Relaxed crystal structures

Mg2Cd3Se5 (I-4m2), relaxed in r2SCAN:
{"group": "I-4m2", "cell": {"a": 4.292, "c": 30.17}, "sites": [["Mg", "4e", 0, 0, 0.4008], ["Cd", "2a", 0, 0, 0], ["Cd", "4e", 0, 0, 0.1984], ["Se", "2c", 0, 0.5, 0.25], ["Se", "4f", 0, 0.5, 0.0518], ["Se", "4f", 0, 0.5, 0.6466]]}

Mg2Cd3Se5 (Cmc21), relaxed in r2SCAN:
{"group": "Cmc2_1", "cell": {"a": 21.451, "b": 7.421, "c": 6.983}, "sites": [["Cd", "4a", 0, 0.3317, 0], ["Cd", "8b", 0.1994, 0.3313, -0.0011], ["Mg", "8b", 0.401, 0.3344, -0.0006], ["Se", "4a", 0, 0.328, 0.3818], ["Se", "8b", 0.1971, 0.3293, 0.3798], ["Se", "8b", 0.4003, 0.3415, 0.3683]]}

Mg2Zn3SeS4 (Cmc21), relaxed in r2SCAN:
{"group": "Cmc2_1", "cell": {"a": 19.675, "b": 6.808, "c": 6.4}, "sites": [["Zn", "4a", 0, 0.3191, 0], ["Mg", "8b", 0.1975, 0.3347, 0.0175], ["Zn", "8b", 0.4002, 0.3391, 0.017], ["Se", "4a", 0, 0.3362, 0.3834], ["S", "8b", 0.1975, 0.3239, 0.4], ["S", "8b", 0.4022, 0.3411, 0.3834]]}

Mg3Hg2Se5 (C2), relaxed in r2SCAN:
{"group": "C2", "cell": {"a": 13.446, "b": 6.041, "c": 9.563, "beta": 134.94}, "sites": [["Mg", "2a", 0, 0, 0], ["Mg", "4c", 0.3983, 0.0031, 0.5993], ["Hg", "4c", 0.2011, 0.0044, 0.7984], ["Se", "4c", 0.0909, 0.2527, 0.8932], ["Se", "4c", 0.3039, 0.2632, 0.6969], ["Se", "2b", 0, 0.7363, 0.5]]}
